Relaxed surfaces of HfLu2Zn4S5O4 (C222)

Miller indices refer to the conventional cell with roughly a = 39.2 Å, b = 5.3 Å, c = 5.3 Å. A slab's termination, or an adsorbate's site, needn't be the most stable one. Unless it was free, the lattice is the bulk crystal's, which may come from another functional.

A (100) slab (4 Hf, 8 Lu, 16 O, 20 S and 16 Zn atoms), relaxed in r2SCAN with the first 36 atoms held:
64
Lattice="5.3579 0 0 0 10.7161 0 0 0 34.6829" pbc="T T F"
Zn 0 0 13.048
Zn 2.679 2.679 13.037
Zn 0 5.358 13.048
Zn 2.679 8.037 13.037
S 1.343 1.343 14.414
S 4.014 4.015 14.414
S 1.343 6.701 14.414
S 4.014 9.373 14.414
Lu 2.679 0 16.361
Lu 0 2.679 16.361
Lu 2.679 5.358 16.361
Lu 0 8.037 16.361
O 4.25 1.108 17.283
O 1.108 4.25 17.283
O 4.25 6.466 17.283
O 1.108 9.608 17.283
O 1.508 1.508 17.563
O 3.85 3.85 17.563
O 1.508 6.866 17.563
O 3.85 9.208 17.563
Hf 0 0 18.698
Hf 2.679 2.679 18.698
Hf 0 5.358 18.698
Hf 2.679 8.037 18.698
O 3.85 1.508 19.834
O 1.508 3.85 19.834
O 3.85 6.866 19.834
O 1.508 9.208 19.834
O 1.108 1.108 20.113
O 4.25 4.25 20.113
O 1.108 6.466 20.113
O 4.25 9.608 20.113
Lu 2.679 0 21.035
Lu 0 2.679 21.035
Lu 2.679 5.358 21.035
Lu 0 8.037 21.035
Zn 0 0 8.684
Zn 0 5.358 8.684
S 1.489 1.489 8.918
S 3.868 3.869 8.918
S 1.489 6.847 8.918
S 3.868 9.227 8.918
Zn 2.679 0 10.317
Zn 0 2.679 10.317
Zn 2.679 5.358 10.317
Zn 0 8.037 10.317
S 4.027 1.331 11.689
S 1.331 4.027 11.689
S 4.027 6.689 11.689
S 1.331 9.385 11.689
S 4.004 1.333 22.982
S 1.354 4.025 22.982
S 4.004 6.691 22.982
S 1.354 9.383 22.982
Zn 0 0 24.363
Zn 2.679 2.679 24.375
Zn 0 5.358 24.363
Zn 2.679 8.037 24.375
S 1.187 1.488 25.764
S 4.171 3.87 25.764
S 1.187 6.846 25.764
S 4.171 9.228 25.764
Zn 2.679 0 25.985
Zn 2.679 5.358 25.985

A (100) slab (2 Hf, 4 Lu, 8 O, 10 S and 8 Zn atoms), relaxed in r2SCAN with the first 12 atoms held:
32
Lattice="5.358 0 0 0 5.3579 0 0 0 32.7365" pbc="T T F"
Lu 0 0 12.294
Lu 2.679 2.679 12.294
S 4.022 1.343 14.242
S 1.336 4.014 14.242
Zn 2.679 0 15.607
Zn 0 2.679 15.618
S 1.341 1.338 16.967
S 4.017 4.02 16.967
Zn 0 0 18.323
Zn 2.679 2.679 18.322
S 4.019 1.34 19.679
S 1.34 4.018 19.679
Lu 0 0 7.634
Lu 2.679 2.679 7.634
O 3.793 1.113 8.605
O 1.565 4.244 8.605
O 1.167 1.512 8.752
O 4.191 3.846 8.752
Hf 0 2.679 9.932
Hf 2.679 0 9.969
O 4.218 1.539 11.126
O 1.14 3.819 11.126
O 1.578 1.101 11.348
O 3.78 4.257 11.348
Zn 0 2.679 20.982
Zn 2.679 0 21.094
S 1.278 1.401 22.391
S 4.08 3.957 22.391
Zn 0 0 23.769
Zn 2.679 2.679 23.769
S 3.434 0.755 25.054
S 1.924 4.602 25.054

A (601) slab (6 Hf, 12 Lu, 24 O, 30 S and 24 Zn atoms), relaxed in r2SCAN with the first 34 atoms held:
96
Lattice="5.358 0 0 -2.679 25.2274 0 0 0 27.3119" pbc="T T F"
S 1.343 18.037 11.433
O 3.787 0.466 11.75
O 1.108 22.1 11.845
Hf 0 23.897 11.797
O 1.171 0.505 12.236
S 4.022 4.529 12.161
Zn 2.679 6.437 12.327
Lu 2.679 2.177 12.373
S 4.017 8.338 12.491
Zn 2.679 10.237 12.662
S 4.019 12.136 12.829
Zn 2.679 14.035 12.998
S -1.338 15.933 13.165
Zn 2.679 17.826 13.339
Lu 2.679 22.095 13.286
S -1.343 19.738 13.491
O -1.108 23.512 13.553
O 1.508 23.982 13.683
Hf 0 0.376 13.862
O 4.187 1.997 14.041
O 1.571 2.468 14.171
S 1.336 6.241 14.232
Lu 0 3.884 14.438
Zn 0 8.153 14.384
S 1.341 10.047 14.559
Zn 0 11.944 14.726
S 1.34 13.844 14.895
Zn 0 15.743 15.062
S 1.338 17.642 15.232
Zn 0 19.542 15.397
Lu 0 23.802 15.351
O 1.171 0.247 15.488
S 1.343 21.45 15.562
O 3.787 3.88 15.879
O 1.434 19.114 7.555
O 1.633 22.319 7.778
S 4.134 1.121 7.967
Hf 0.472 20.704 8.082
O -0.979 22.314 8.065
S 4.121 4.957 8.222
Lu 0.371 23.997 8.305
Zn 3.101 3.005 8.632
S 4.089 8.738 8.572
Zn 3.033 6.787 8.948
S -1.276 12.534 8.912
S -1.302 16.369 9.213
Lu 2.649 18.627 9.17
Zn 3.026 10.586 9.292
O -1.052 20.013 9.378
Hf 2.965 22.269 9.485
Zn 3.022 14.404 9.591
O 1.622 20.627 9.731
O 1.678 23.805 9.955
O -1.013 24.269 9.959
S 1.35 2.853 10.098
Zn -0.021 4.756 10.186
Lu 0.052 0.47 10.301
S 1.323 6.646 10.438
Zn -0.034 8.548 10.523
S 1.31 10.443 10.782
Zn -0.025 12.37 10.856
S 1.309 14.269 11.103
Zn -0.076 16.2 11.173
Lu -0.016 20.417 11.3
O -1.484 22.073 11.32
Hf 2.671 2.101 15.87
O 3.821 0.31 15.997
S 3.926 7.921 16.2
O 1.225 3.796 16.373
Lu 2.662 5.554 16.554
Zn 2.547 9.791 16.56
S 3.975 11.688 16.636
Zn 2.652 13.61 16.861
S -1.371 15.534 16.949
Zn 2.647 17.441 17.201
S -1.37 19.352 17.283
Lu -0.015 0.365 17.492
O 1.758 1.515 17.646
Zn 2.643 21.254 17.554
S -1.396 23.173 17.629
O 1.173 6.002 17.935
O 4.335 2.358 18.028
Hf 0.162 4.053 18.081
Zn 0.337 11.565 18.145
O 4.028 5.456 18.329
Lu -0.255 7.303 18.37
Zn 0.348 15.396 18.434
S 1.29 9.539 18.516
S 1.4 13.434 18.812
Zn 0.343 19.214 18.774
S 1.4 17.254 19.147
Zn 0.351 23.023 19.108
Lu 2.746 2.03 19.335
S 1.394 21.064 19.498
O 1.259 3.507 19.571
S 1.285 24.949 19.784

A (510) slab (6 Hf, 12 Lu, 24 O, 30 S and 24 Zn atoms), relaxed in r2SCAN with the first 43 atoms held:
96
Lattice="5.3579 0 0 0 23.6111 0 0 0 29.5947" pbc="T T F"
Zn 0 13.782 11.875
O 4.25 1.796 12.032
S 1.338 11.904 12.21
Lu 2.679 0.408 12.422
S 4.014 21.654 12.424
Zn 0 10.025 12.541
Zn 2.679 19.762 12.742
Lu 0 5.778 12.868
S 1.343 8.139 12.873
S 4.02 17.891 13.082
O 3.85 4.124 13.15
Zn 2.679 16.016 13.415
O 1.108 4.127 13.638
Hf 0 2.333 13.748
S 4.018 14.139 13.748
O 1.108 0.539 13.858
Zn 2.679 12.261 14.081
O 3.85 0.542 14.346
S 4.02 10.386 14.414
S 1.343 20.138 14.623
Lu 0 22.5 14.628
Zn 2.679 8.515 14.753
Zn 0 18.252 14.955
Lu 2.679 4.258 15.074
S 4.014 6.623 15.072
S 1.338 16.373 15.285
O 4.25 2.87 15.463
O 1.508 2.412 15.634
Zn 0 14.496 15.62
Hf 2.679 0.813 15.954
S 1.34 12.619 15.954
Zn 0 10.742 16.288
O 1.508 22.825 16.274
O 4.25 22.368 16.445
S 1.338 8.864 16.623
S 4.014 18.614 16.836
Lu 2.679 20.98 16.834
Zn 0 6.986 16.953
Zn 2.679 16.723 17.155
Lu 0 2.738 17.28
S 1.343 5.099 17.285
S 4.02 14.851 17.494
O 3.85 1.084 17.562
O 4.432 5.096 7.905
S 4.093 1.205 7.969
Lu 3.107 3.591 8.182
S 4.116 20.953 8.525
Zn 3.105 22.935 8.764
O 1.446 6.786 9.053
S 4.091 17.197 9.199
O 1.339 3.612 9.397
Zn 3.035 19.169 9.401
Hf 0.182 5.403 9.482
S 4.13 13.445 9.915
O 4.023 3.607 10.086
Zn 3.046 15.398 10.084
Lu 0.097 1.955 10.202
S 1.347 23.172 10.205
Zn 5.334 21.278 10.472
Lu 2.601 7.403 10.647
S 4.087 9.634 10.594
Zn 3.078 11.624 10.727
S 1.321 19.426 10.876
O 4.291 6.143 10.986
Zn 5.319 17.53 11.136
O 1.549 5.446 11.356
S 1.325 15.682 11.549
Hf 2.679 3.831 11.577
O 1.507 2.244 11.875
Zn 2.659 12.988 17.899
O 1.197 1.164 17.982
Hf 0.113 23.013 18.03
O 0.893 21.061 18.075
S 3.992 11.075 18.161
Zn 2.645 9.207 18.574
S 3.984 7.302 18.83
Zn 0.392 15.168 18.979
O 3.455 20.405 18.971
S 1.4 17.175 19.117
Lu 5.351 19.471 19.078
Zn 2.616 5.457 19.258
Lu 2.69 1.153 19.528
S 3.94 3.551 19.485
Zn 0.356 11.341 19.631
O 4.129 23.062 19.637
S 1.408 13.329 19.822
O 1.434 23.003 19.764
Zn 0.335 7.537 20.319
Hf 2.505 21.423 20.34
S 1.391 9.525 20.5
O 0.705 20.7 20.86
Zn 0.325 3.715 20.997
S 1.361 5.712 21.19
Lu 5.252 22.715 21.429
S 0.984 1.665 21.639
O 3.416 21.921 21.959
